Relaxed structures from a DFT study of interstitial N in B4C (Cm)

They can include metastable forms and reference structures, such as a clean host or a free molecule. Learned potentials proposed many of the starting structures, and made any amorphous part.

A periodic cell (B96C24N, charge +1), relaxed in HSE06:
121
Lattice="-4.8622 0 8.8409 -8.7521 -5.594 -0.0004 8.7521 -5.594 0.0004" pbc="T T T"
B -4.36 -8.38 0
B 4.327 -8.365 0
B -0.024 -0.012 0.017
B 0.856 -9.778 0.536
B 0.919 -7.09 0.522
B -3.493 -6.942 0.529
B 5.161 -6.895 0.533
B -3.607 -4.222 0.544
B 1.048 -4.222 0.505
B 5.278 -4.206 0.522
B 0.844 -1.461 0.543
B -1.977 -7.481 1.348
B 2.408 -6.524 1.327
B 2.534 -4.758 1.343
B -1.982 -9.275 1.352
B -4.94 -7.477 1.433
B 3.758 -7.48 1.442
B -0.496 -6.563 1.429
B -6.385 -6.512 1.361
B -0.214 -4.849 1.436
B -6.41 -4.714 1.356
B 3.866 -3.699 1.435
B -2.317 -3.498 1.426
B -2.118 -1.765 1.393
B -0.575 -10.276 1.454
B -5.029 -3.687 1.451
B -0.605 -0.888 1.461
N -1.028 -3.803 1.843
B -3.408 -9.78 2.278
B 1.019 -7.08 2.279
B -3.426 -6.942 2.274
B 5.211 -6.893 2.317
B -7.816 -4.196 2.292
B -3.568 -4.168 2.338
B 1.179 -4.231 2.31
B 0.922 -1.456 2.292
B -2.544 -8.368 2.799
B 1.935 -5.653 2.821
B -6.944 -5.618 2.808
B -4.345 -8.373 2.906
B -8.737 -5.605 2.932
B -2.746 -2.685 2.91
B 0.158 -5.683 2.966
B -0.525 -3.1 2.979
B -4.482 -2.747 2.954
C 1.084 -8.422 3.125
C -3.317 -5.564 3.103
C 5.446 -5.53 3.119
C 1.048 -2.844 3.071
B -0.269 -8.42 3.589
B -4.654 -5.601 3.61
B 4.132 -5.569 3.652
C -1.607 -8.393 4.093
C -6.001 -5.598 4.101
C 2.797 -5.627 4.149
C -1.638 -2.781 4.062
C -5.105 -8.393 4.388
B -11.175 -5.595 4.43
C -9.457 -5.597 4.411
B -2.419 -5.585 4.408
C -0.668 -5.602 4.395
C -5.141 -2.796 4.442
B 1.873 -2.807 4.417
B -6.836 -2.814 4.472
B -5.954 -6.97 4.946
B -1.552 -7.028 4.939
B -1.554 -4.137 4.914
B -1.525 -1.454 4.926
B -1.569 -9.754 4.96
B 2.802 -6.977 5
B -5.96 -4.247 4.98
B 2.793 -4.234 4.955
B -4.443 -9.297 5.761
B -4.435 -7.499 5.754
B -8.808 -6.498 5.779
B -2.999 -6.497 5.84
B -0.05 -6.495 5.776
B -8.818 -4.703 5.781
B -2.999 -4.682 5.843
B -0.052 -4.688 5.753
B -4.446 -3.712 5.786
B -4.44 -1.919 5.799
B -3.013 -10.289 5.859
B -7.394 -7.478 5.86
B 1.361 -7.491 5.892
B -7.401 -3.714 5.898
B 1.359 -3.709 5.862
B -3 -0.929 5.853
B -1.499 -9.77 6.707
B -5.861 -6.975 6.699
B -1.486 -7.012 6.681
B -5.877 -4.23 6.732
B -1.479 -4.16 6.678
B 2.882 -4.223 6.698
B -5.869 -1.387 6.736
B -1.486 -1.429 6.693
B -4.996 -8.401 7.212
B -9.376 -5.596 7.226
B -0.609 -5.58 7.196
B -6.786 -8.389 7.327
B -11.169 -5.611 7.339
B -2.377 -5.598 7.303
B -4.993 -2.821 7.254
B -6.806 -2.794 7.369
C -1.374 -8.377 7.51
C 3.009 -5.593 7.535
C -1.339 -2.799 7.52
C -5.717 -5.609 7.555
B -2.72 -8.426 7.967
B -7.073 -5.587 8.005
B 1.657 -5.586 7.99
B -2.685 -2.783 7.99
C -4.046 -8.438 8.5
C -8.418 -5.568 8.519
C 0.315 -5.566 8.503
C -4.015 -2.829 8.533
C -7.495 -8.377 8.818
B -4.771 -5.65 8.816
C -11.906 -5.622 8.832
C -3.052 -5.626 8.801
C -7.602 -2.748 8.837

A periodic cell (B96C24N, net moment 1 μB), relaxed in HSE06:
121
Lattice="-4.8622 0 8.8409 -8.7521 -5.594 -0.0004 8.7521 -5.594 0.0004" pbc="T T T"
B -4.393 -2.833 0.004
B 0.786 -9.696 0.513
B -3.391 -7.035 0.492
B 0.868 -7.002 0.513
B 5.219 -7.004 0.533
B -3.516 -4.273 0.535
B 5.363 -4.34 0.517
B 0.883 -4.107 0.511
B 0.577 -1.412 0.516
N -5.9 -7.328 0.829
B 2.372 -6.501 1.333
B -6.733 -6.305 1.261
B 2.407 -4.711 1.313
B -6.462 -4.617 1.349
B -1.961 -9.303 1.356
B -4.691 -7.742 1.388
B -1.933 -7.515 1.357
B 3.783 -7.509 1.438
B -0.55 -6.481 1.44
B -0.558 -4.668 1.43
B 3.937 -3.859 1.405
B -4.973 -3.724 1.436
B -2.01 -3.714 1.356
B -2.057 -1.914 1.363
B -0.609 -10.24 1.462
B -0.713 -0.844 1.458
B 0.885 -9.72 2.288
B -3.376 -7.016 2.272
B 0.949 -6.996 2.268
B -3.45 -4.252 2.278
B 5.39 -4.296 2.281
B 0.964 -4.153 2.257
B -3.466 -1.414 2.29
B 0.795 -1.375 2.284
B -2.51 -8.429 2.802
B -7.009 -5.553 2.795
B 1.835 -5.584 2.778
B -2.579 -2.825 2.806
B -4.279 -8.467 2.916
B -8.793 -5.555 2.942
B 0.039 -5.578 2.903
B -4.375 -2.826 2.917
C 1.068 -8.355 3.107
C -3.306 -5.638 3.094
C 5.475 -5.642 3.12
C 1.057 -2.765 3.072
B -0.265 -8.388 3.599
B -4.653 -5.599 3.568
B 4.123 -5.622 3.584
B -0.282 -2.81 3.576
C -6.006 -5.593 4.044
C -1.6 -8.419 4.109
C 2.776 -5.603 4.073
C -1.619 -2.811 4.09
C -5.073 -8.41 4.369
C -9.478 -5.6 4.436
B -2.425 -5.611 4.419
C -0.697 -5.603 4.394
B -6.818 -2.802 4.43
C -5.094 -2.813 4.402
B 1.935 -2.785 4.396
B -2.431 -0.037 4.452
B -5.936 -6.955 4.917
B -1.557 -7.043 4.946
B 2.811 -6.966 4.948
B -5.946 -4.239 4.945
B 2.812 -4.232 4.918
B -1.568 -9.775 4.973
B -1.558 -4.173 4.954
B -1.571 -1.468 4.984
B -4.428 -9.299 5.74
B -4.421 -7.495 5.729
B -7.375 -7.48 5.845
B -8.825 -6.517 5.796
B -2.999 -6.509 5.844
B -0.056 -6.508 5.764
B -8.82 -4.717 5.796
B -0.058 -4.705 5.768
B -4.428 -3.714 5.767
B 1.372 -3.697 5.834
B -4.429 -1.917 5.763
B -3.013 -10.299 5.855
B 1.373 -7.494 5.863
B -3.001 -4.694 5.85
B -7.388 -3.712 5.869
B -3.012 -0.934 5.877
B -1.508 -9.787 6.718
B -5.851 -6.965 6.668
B -1.494 -7.03 6.691
B 2.897 -6.979 6.691
B -5.861 -4.22 6.697
B -1.502 -4.172 6.711
B 2.891 -4.212 6.652
B -1.5 -1.473 6.748
B -4.973 -8.383 7.17
B -9.393 -5.624 7.244
B -0.623 -5.613 7.209
B -4.941 -2.802 7.22
B -6.734 -8.405 7.296
B -11.222 -5.598 7.34
B -2.413 -5.595 7.318
B -6.771 -2.807 7.338
C -1.372 -8.405 7.526
C -5.73 -5.601 7.514
C 2.972 -5.57 7.47
C -1.345 -2.862 7.567
B 1.634 -5.656 7.924
B -2.719 -8.377 7.995
B -7.079 -5.605 7.978
C -4.067 -8.354 8.488
C 0.333 -5.677 8.495
C -8.413 -5.643 8.516
C -4.023 -2.723 8.515
B -2.502 -2.51 8.477
B -0.29 -2.939 8.747
C -7.402 -8.463 8.796
B -4.857 -5.568 8.837
C -3.136 -5.579 8.804
C -12.076 -5.489 8.784
B 3.743 -5.532 8.84
C -7.524 -2.828 8.83

A periodic cell (B96C24N, charge -1), relaxed in HSE06:
121
Lattice="-4.8622 0 8.8409 -8.7521 -5.594 -0.0004 8.7521 -5.594 0.0004" pbc="T T T"
B 8.611 -5.534 0.004
B -4.396 -2.835 0.005
B 0.776 -9.696 0.519
B -3.367 -7.042 0.494
B 0.873 -6.998 0.513
B 5.214 -7.003 0.532
B -3.517 -4.275 0.534
B 5.36 -4.333 0.524
B 0.885 -4.096 0.508
B 0.568 -1.411 0.53
N -5.913 -7.347 0.807
B 2.373 -6.497 1.333
B -6.739 -6.349 1.268
B 2.418 -4.702 1.318
B -6.472 -4.644 1.331
B -1.952 -9.298 1.361
B -4.696 -7.722 1.363
B -1.92 -7.518 1.352
B 3.78 -7.51 1.437
B -0.541 -6.486 1.442
B -0.556 -4.67 1.43
B 3.952 -3.85 1.422
B -4.983 -3.731 1.433
B -2.011 -3.712 1.354
B -2.065 -1.91 1.362
B -0.612 -10.237 1.467
B -0.725 -0.839 1.467
B 0.889 -9.726 2.284
B -3.382 -7.018 2.253
B 0.954 -6.996 2.268
B -3.453 -4.254 2.277
B 5.407 -4.299 2.277
B 0.966 -4.148 2.255
B -3.47 -1.416 2.291
B 0.767 -1.366 2.29
B -2.519 -8.429 2.802
B -7.015 -5.568 2.784
B 1.836 -5.582 2.776
B -2.583 -2.825 2.805
B -4.288 -8.475 2.889
B -8.806 -5.56 2.943
B 0.042 -5.58 2.902
B -4.379 -2.828 2.913
C 1.068 -8.356 3.104
C -3.304 -5.642 3.092
C 5.48 -5.646 3.123
C 1.051 -2.767 3.077
B -4.659 -5.613 3.547
B -0.271 -8.4 3.579
B 4.125 -5.609 3.572
B -0.287 -2.791 3.57
C -6.008 -5.594 4.04
C -1.599 -8.42 4.108
C 2.78 -5.601 4.071
C -1.623 -2.81 4.091
C -5.067 -8.41 4.363
C -9.483 -5.591 4.438
B -2.427 -5.61 4.419
C -0.696 -5.602 4.394
B -6.82 -2.802 4.428
C -5.095 -2.813 4.401
B 1.936 -2.784 4.393
B -2.432 -0.039 4.457
B -5.935 -6.956 4.913
B -1.555 -7.044 4.945
B 2.812 -6.965 4.945
B -5.943 -4.24 4.942
B 2.816 -4.229 4.915
B -1.571 -9.775 4.975
B -1.558 -4.172 4.956
B -1.571 -1.466 4.989
B -4.427 -9.297 5.739
B -4.42 -7.496 5.725
B -7.374 -7.481 5.846
B -8.826 -6.515 5.796
B -2.997 -6.508 5.844
B -0.056 -6.507 5.765
B -8.824 -4.716 5.798
B -0.059 -4.704 5.77
B -4.428 -3.71 5.768
B 1.376 -3.698 5.833
B -4.431 -1.917 5.765
B -3.014 -10.3 5.858
B 1.372 -7.493 5.859
B -2.999 -4.694 5.852
B -7.387 -3.714 5.868
B -3.012 -0.936 5.884
B -1.512 -9.791 6.721
B -5.849 -6.964 6.665
B -1.493 -7.03 6.691
B 2.895 -6.977 6.689
B -5.858 -4.219 6.697
B -1.5 -4.168 6.717
B 2.894 -4.212 6.651
B -1.499 -1.483 6.756
B -4.97 -8.38 7.169
B -9.394 -5.628 7.249
B -0.622 -5.612 7.209
B -4.94 -2.796 7.226
B -6.729 -8.407 7.296
B -2.41 -5.593 7.316
B -6.769 -2.805 7.335
B -11.224 -5.6 7.353
C -1.376 -8.405 7.527
C -5.727 -5.6 7.514
C 2.973 -5.569 7.471
C -1.339 -2.868 7.574
B 1.638 -5.647 7.938
B -2.722 -8.386 8.002
B -7.074 -5.614 7.987
C -4.07 -8.351 8.491
C 0.334 -5.676 8.497
C -8.407 -5.643 8.515
C -4.034 -2.713 8.521
B -2.494 -2.492 8.512
B -0.279 -2.93 8.749
C -7.386 -8.454 8.796
B -4.851 -5.565 8.84
C -3.13 -5.576 8.804
C -12.073 -5.478 8.8
C -7.526 -2.827 8.828

A periodic cell (B96C24N, charge -3), relaxed in HSE06:
121
Lattice="-4.8622 0 8.8409 -8.7521 -5.594 -0.0004 8.7521 -5.594 0.0004" pbc="T T T"
B 4.355 -2.822 0.032
B 0.938 -9.695 0.51
B -3.522 -7.014 0.532
B 0.901 -7.042 0.485
B 0.86 -4.194 0.509
B 5.248 -4.23 0.538
B 0.859 -1.384 0.53
B 5.257 -6.845 0.578
B -3.644 -4.386 0.574
B -1.889 -3.879 1.134
B -2.01 -7.505 1.345
B -6.371 -6.474 1.343
B 2.389 -6.502 1.303
B -6.349 -4.658 1.34
B 2.37 -4.704 1.34
B -1.968 -1.388 1.316
B -0.493 -10.133 1.425
B -1.998 -9.27 1.351
B 3.832 -7.471 1.407
B -0.544 -6.575 1.401
B -0.552 -4.846 1.392
B -4.953 -3.674 1.447
B -4.954 -7.497 1.457
B 3.802 -3.712 1.462
B -0.511 -0.635 1.452
N -1.515 -2.672 1.89
B 0.967 -7.025 2.244
B 0.933 -4.175 2.25
B -3.434 -9.793 2.299
B 0.994 -9.71 2.272
B -7.795 -6.981 2.265
B -3.435 -6.98 2.289
B 5.225 -6.869 2.338
B -3.46 -4.253 2.277
B -2.56 -8.386 2.809
B -6.91 -5.57 2.785
B 1.814 -5.597 2.778
B -4.371 -8.392 2.93
B 0.036 -5.623 2.89
B -8.679 -5.522 2.927
B -4.319 -2.785 2.894
B -2.618 -2.751 2.963
C 1.125 -8.36 3.098
C -3.272 -5.62 3.126
B -0.569 -2.757 3.101
C 0.953 -2.782 3.062
C 5.455 -5.505 3.189
B -4.625 -5.598 3.533
B 4.097 -5.621 3.541
B -0.229 -8.38 3.563
C -1.572 -8.392 4.081
C -5.959 -5.613 4.059
C 2.755 -5.596 4.073
C -1.635 -2.801 4.189
C -5.127 -8.401 4.407
C -9.432 -5.58 4.422
B -2.402 -5.608 4.434
C -0.682 -5.6 4.407
B -6.751 -2.793 4.402
C -5.031 -2.782 4.382
B 1.827 -2.804 4.405
B -11.153 -5.572 4.461
B -5.972 -6.974 4.945
B -5.868 -4.238 4.89
B 2.779 -4.236 4.95
B -1.527 -9.742 4.974
B -1.53 -7.035 4.958
B 2.833 -6.944 4.959
B -1.536 -4.155 4.973
B -1.541 -1.441 4.978
B -4.374 -3.696 5.732
B -4.47 -9.305 5.79
B -4.471 -7.501 5.778
B 1.403 -7.512 5.849
B -8.8 -6.496 5.79
B -0.027 -6.505 5.786
B -8.765 -4.705 5.782
B -2.972 -4.707 5.849
B -0.043 -4.712 5.78
B -7.307 -3.729 5.774
B -4.407 -1.879 5.769
B -2.991 -10.255 5.876
B -7.403 -7.493 5.861
B -2.998 -6.525 5.858
B 1.349 -3.713 5.865
B -2.982 -0.881 5.874
B -5.768 -4.264 6.606
B -1.461 -7.024 6.707
B -5.923 -6.95 6.721
B 2.823 -4.266 6.74
B -10.206 -4.163 6.718
B -1.482 -4.189 6.707
B -5.856 -1.382 6.729
B -1.484 -1.412 6.716
B -5.021 -8.398 7.212
B -0.591 -5.588 7.236
B -6.729 -2.906 7.23
B -4.958 -2.813 7.177
B -6.81 -8.4 7.338
B -11.138 -5.572 7.334
B -9.347 -5.607 7.251
B -2.396 -5.61 7.317
C -1.278 -8.389 7.545
C -5.848 -5.568 7.513
C -1.376 -2.805 7.539
C 2.924 -5.627 7.61
B -2.628 -8.384 7.996
B -2.72 -2.793 8.02
B -7.203 -5.078 8.123
C -3.993 -8.376 8.446
B 1.687 -6.012 8.463
C 0.275 -5.542 8.539
C -7.38 -3.543 8.524
C -4.063 -2.785 8.521
C -8.491 -5.715 8.577
B -4.812 -11.112 8.813
C -7.525 -8.401 8.836
C -11.861 -5.558 8.815
B -4.883 -5.636 8.778
C -3.135 -5.605 8.791
B -9.05 -2.845 8.812

A periodic cell (B96C24N, charge -2, net moment 1 μB), relaxed in HSE06:
121
Lattice="-4.8622 0 8.8409 -8.7521 -5.594 -0.0004 8.7521 -5.594 0.0004" pbc="T T T"
B -0.018 -5.582 0.01
B 0.922 -9.716 0.508
B -3.456 -7.008 0.496
B 0.862 -7.01 0.52
B 5.169 -6.964 0.549
B -3.597 -4.314 0.52
B 5.257 -4.294 0.517
B 0.85 -4.131 0.539
B 1.066 -1.356 0.492
B -1.962 -9.349 1.331
B -1.968 -7.535 1.326
B 2.347 -6.481 1.333
B -6.204 -6.43 1.323
B -6.32 -4.661 1.294
B 2.361 -4.679 1.34
B -0.463 -10.244 1.441
B -4.871 -7.495 1.411
B 3.722 -7.516 1.426
B -0.568 -6.504 1.439
B -0.617 -4.697 1.45
B -2.157 -3.858 1.371
B -4.997 -3.71 1.413
B 3.818 -3.717 1.421
B -2.258 -2.125 1.409
B -0.2 -0.767 1.483
N -0.986 -1.84 1.878
B 1.059 -9.705 2.27
B -7.517 -6.955 2.258
B -3.391 -7.019 2.251
B 0.943 -6.983 2.278
B 5.182 -7.043 2.299
B -3.565 -4.307 2.282
B 5.327 -4.263 2.259
B 0.933 -4.106 2.285
B -2.53 -8.434 2.772
B 1.81 -5.561 2.788
B -6.777 -5.522 2.778
B -4.332 -8.419 2.89
B 0.022 -5.569 2.912
B -8.54 -5.499 2.912
B -4.468 -2.85 2.929
B -2.76 -2.923 2.881
B -0.501 -2.535 3.05
C 1.115 -8.345 3.106
C -3.292 -5.679 3.091
C 5.443 -5.644 3.087
C 1.039 -2.707 3.077
B -0.241 -8.39 3.549
B -4.615 -5.609 3.586
B 4.106 -5.623 3.582
C -1.643 -2.875 4.023
C -1.58 -8.407 4.062
C -5.931 -5.565 4.13
C 2.762 -5.598 4.082
C -5.088 -8.395 4.377
C -9.389 -5.609 4.357
B -2.425 -5.615 4.415
C -0.7 -5.603 4.399
C -5.127 -2.808 4.431
B 1.877 -2.794 4.4
B -2.397 -0.038 4.38
B 1.93 -8.374 4.463
B -1.526 -9.781 4.906
B -5.935 -6.966 4.936
B -1.556 -7.044 4.938
B -1.542 -4.164 4.915
B 2.81 -4.226 4.935
B -1.555 -1.506 4.877
B 2.8 -6.944 4.982
B -5.938 -4.219 4.981
B -4.426 -9.305 5.745
B -4.427 -7.511 5.744
B -8.796 -6.528 5.721
B -8.783 -4.722 5.74
B -2.976 -10.293 5.809
B -7.37 -7.493 5.844
B -3.006 -6.511 5.847
B -0.058 -6.504 5.776
B -2.999 -4.694 5.839
B -0.047 -4.712 5.759
B -4.432 -3.69 5.786
B 1.372 -3.715 5.849
B -4.438 -1.895 5.778
B -2.983 -0.92 5.823
B 1.367 -7.478 5.894
B -7.381 -3.703 5.877
B -1.462 -9.783 6.649
B -1.474 -1.449 6.643
B -5.854 -6.98 6.682
B -1.493 -7.028 6.684
B 2.881 -6.946 6.743
B -5.861 -4.211 6.719
B -1.485 -4.189 6.676
B 2.894 -4.246 6.693
B -4.979 -8.402 7.192
B -9.349 -5.629 7.161
B -0.61 -5.607 7.211
B -4.984 -2.777 7.239
B -6.766 -8.415 7.307
B -11.112 -5.586 7.279
B -2.414 -5.599 7.315
B -6.796 -2.809 7.366
C -1.361 -8.42 7.488
C -5.74 -5.603 7.521
C -1.336 -2.809 7.502
C 3.019 -5.578 7.559
B -2.699 -8.382 7.975
B -7.09 -5.609 7.98
B -2.677 -2.804 7.988
B 1.772 -5.693 8.367
C -4.032 -8.358 8.488
C -8.436 -5.645 8.472
C 0.303 -5.64 8.499
C -4.006 -2.765 8.516
C -7.479 -8.434 8.798
B -13.509 -5.572 8.809
C -11.768 -5.55 8.776
C -3.154 -5.578 8.814
C -7.587 -2.897 8.838
B -9.276 -2.829 8.833
B -0.454 -2.837 8.823

A periodic cell (B96C24N, charge +1), relaxed in DD-RSH-CAM:
121
Lattice="-4.8622 0 8.8409 -8.7521 -5.594 -0.0004 8.7521 -5.594 0.0004" pbc="T T T"
B -0.023 -0.012 0.016
B 0.856 -9.776 0.536
B 0.916 -7.091 0.521
B -3.493 -6.94 0.528
B 5.162 -6.895 0.533
B -3.604 -4.225 0.545
B 1.047 -4.221 0.505
B 5.278 -4.208 0.521
B 0.844 -1.462 0.542
B -1.977 -7.48 1.348
B 2.407 -6.525 1.326
B 2.534 -4.758 1.342
B -1.982 -9.275 1.352
B -4.941 -7.476 1.433
B 3.757 -7.481 1.441
B -0.498 -6.562 1.429
B -6.385 -6.512 1.36
B -0.218 -4.844 1.435
B -6.409 -4.714 1.356
B 3.865 -3.7 1.434
B -2.312 -3.501 1.428
B -2.116 -1.766 1.394
B -0.576 -10.275 1.453
B -5.028 -3.688 1.451
B -0.605 -0.888 1.461
N -1.027 -3.801 1.846
B -3.408 -9.781 2.279
B 1.018 -7.08 2.279
B -3.426 -6.941 2.275
B 5.212 -6.893 2.318
B -7.816 -4.194 2.292
B -3.565 -4.17 2.339
B 1.18 -4.228 2.309
B 0.922 -1.457 2.293
B -2.545 -8.368 2.8
B 1.935 -5.652 2.822
B -6.944 -5.617 2.81
B -4.347 -8.373 2.908
B -8.738 -5.604 2.933
B -2.746 -2.686 2.913
B 0.156 -5.681 2.968
B -0.526 -3.101 2.98
B -4.482 -2.748 2.956
C 1.085 -8.422 3.125
C -3.316 -5.565 3.104
C 5.448 -5.53 3.119
C 1.049 -2.843 3.07
B -0.269 -8.419 3.589
B -4.654 -5.601 3.61
B 4.133 -5.569 3.653
C -1.607 -8.392 4.092
C -6.002 -5.599 4.101
C 2.796 -5.628 4.148
C -1.639 -2.78 4.063
C -5.105 -8.393 4.386
B -11.174 -5.595 4.428
C -9.456 -5.596 4.41
B -2.418 -5.585 4.407
C -0.668 -5.602 4.395
C -5.141 -2.795 4.44
B 1.871 -2.807 4.416
B -6.835 -2.814 4.47
B -5.956 -6.969 4.945
B -1.552 -7.03 4.939
B -1.555 -4.135 4.914
B -1.524 -1.456 4.925
B -1.569 -9.752 4.959
B 2.802 -6.975 4.999
B -5.961 -4.249 4.979
B 2.791 -4.236 4.954
B -4.443 -9.298 5.76
B -4.435 -7.499 5.753
B -8.807 -6.498 5.779
B -3 -6.499 5.839
B -0.05 -6.496 5.777
B -8.818 -4.702 5.781
B -3 -4.681 5.843
B -0.052 -4.688 5.753
B -4.446 -3.713 5.786
B -4.439 -1.919 5.798
B -3.014 -10.288 5.857
B -7.395 -7.478 5.86
B 1.36 -7.49 5.892
B -7.402 -3.715 5.898
B 1.358 -3.71 5.862
B -3.001 -0.93 5.852
B -1.498 -9.768 6.708
B -5.861 -6.973 6.699
B -1.485 -7.014 6.682
B -5.876 -4.232 6.732
B -1.479 -4.159 6.679
B 2.882 -4.224 6.699
B -5.869 -1.386 6.737
B -1.486 -1.43 6.693
B -4.996 -8.401 7.214
B -9.376 -5.596 7.227
B -0.609 -5.58 7.198
B -6.787 -8.389 7.329
B -11.171 -5.611 7.34
B -2.378 -5.598 7.305
B -4.993 -2.821 7.255
B -6.807 -2.794 7.372
C -1.373 -8.377 7.511
C 3.01 -5.594 7.535
C -1.338 -2.799 7.52
C -5.716 -5.609 7.554
B -2.72 -8.426 7.968
B -7.072 -5.587 8.005
B 1.658 -5.587 7.99
B -2.684 -2.782 7.989
C -4.047 -8.438 8.499
C -8.418 -5.569 8.518
C 0.315 -5.567 8.503
C -4.015 -2.829 8.532
B -9.222 -8.38 8.839
C -7.495 -8.377 8.817
B -0.533 -8.367 8.839
C -11.905 -5.621 8.831
B -4.772 -5.648 8.816
C -3.052 -5.625 8.799
C -7.599 -2.75 8.838

A periodic cell (B96C24N, net moment 1 μB), relaxed in DD-RSH-CAM:
121
Lattice="-4.8622 0 8.8409 -8.7521 -5.594 -0.0004 8.7521 -5.594 0.0004" pbc="T T T"
B -4.392 -2.833 0.003
B 0.788 -9.696 0.512
B -3.393 -7.033 0.492
B 0.868 -7.004 0.513
B 5.219 -7.002 0.532
B -3.515 -4.274 0.535
B 5.362 -4.34 0.517
B 0.882 -4.106 0.511
B 0.576 -1.415 0.517
N -5.902 -7.329 0.827
B 2.372 -6.501 1.333
B -6.731 -6.308 1.261
B 2.406 -4.711 1.313
B -6.459 -4.619 1.349
B -1.96 -9.302 1.356
B -4.694 -7.74 1.387
B -1.934 -7.514 1.357
B 3.782 -7.508 1.437
B -0.551 -6.482 1.44
B -0.559 -4.668 1.43
B 3.936 -3.859 1.404
B -4.973 -3.725 1.436
B -2.01 -3.714 1.356
B -2.057 -1.913 1.363
B -0.609 -10.239 1.462
B -0.713 -0.844 1.458
B 0.887 -9.72 2.289
B -3.378 -7.013 2.272
B 0.949 -6.998 2.269
B -3.449 -4.253 2.279
B 5.389 -4.296 2.281
B 0.964 -4.152 2.258
B -3.465 -1.412 2.291
B 0.796 -1.377 2.284
B -2.512 -8.427 2.803
B -7.007 -5.555 2.796
B 1.835 -5.584 2.78
B -2.579 -2.824 2.808
B -4.283 -8.466 2.916
B -8.792 -5.556 2.944
B 0.038 -5.579 2.906
B -4.376 -2.825 2.919
C 1.069 -8.355 3.107
C -3.304 -5.638 3.094
C 5.477 -5.641 3.12
C 1.058 -2.766 3.072
B -0.265 -8.388 3.599
B -4.652 -5.599 3.568
B 4.124 -5.621 3.584
B -0.281 -2.811 3.576
C -6.006 -5.593 4.044
C -1.6 -8.419 4.107
C 2.776 -5.603 4.072
C -1.619 -2.811 4.089
C -5.073 -8.41 4.368
C -9.477 -5.599 4.435
B -2.424 -5.611 4.418
C -0.697 -5.603 4.393
B -6.817 -2.802 4.428
C -5.094 -2.812 4.401
B 1.936 -2.785 4.395
B -2.43 -0.037 4.45
B -5.937 -6.954 4.917
B -1.557 -7.045 4.946
B 2.811 -6.964 4.947
B -5.946 -4.24 4.944
B 2.812 -4.234 4.918
B -1.568 -9.774 4.972
B -1.558 -4.172 4.954
B -1.571 -1.47 4.984
B -4.428 -9.299 5.74
B -4.421 -7.495 5.729
B -7.376 -7.479 5.845
B -8.824 -6.517 5.796
B -2.999 -6.51 5.844
B -0.056 -6.508 5.765
B -8.819 -4.716 5.795
B -3.002 -4.694 5.85
B -0.058 -4.705 5.769
B -4.427 -3.714 5.766
B 1.371 -3.697 5.834
B -4.429 -1.917 5.762
B -3.014 -10.298 5.854
B 1.373 -7.492 5.862
B -7.389 -3.712 5.869
B -3.013 -0.935 5.876
B -1.508 -9.785 6.719
B -5.85 -6.964 6.669
B -1.493 -7.032 6.691
B 2.899 -6.977 6.692
B -5.86 -4.221 6.698
B -1.503 -4.17 6.712
B 2.891 -4.213 6.653
B -1.499 -1.475 6.749
B -4.972 -8.383 7.173
B -9.393 -5.623 7.245
B -0.624 -5.612 7.211
B -4.939 -2.802 7.222
B -6.735 -8.405 7.299
B -11.224 -5.599 7.342
B -2.415 -5.596 7.32
B -6.771 -2.806 7.341
C -1.371 -8.405 7.527
C -5.729 -5.6 7.514
C 2.974 -5.57 7.47
C -1.345 -2.862 7.568
B 1.634 -5.656 7.924
B -2.718 -8.378 7.996
B -7.079 -5.605 7.978
C -4.067 -8.355 8.489
C 0.333 -5.677 8.495
C -8.413 -5.643 8.515
C -4.021 -2.723 8.515
B -2.503 -2.51 8.476
B -0.291 -2.938 8.745
C -7.403 -8.462 8.795
B -4.857 -5.569 8.835
C -3.136 -5.58 8.803
C -12.074 -5.491 8.784
B 3.745 -5.533 8.839
C -7.523 -2.828 8.829
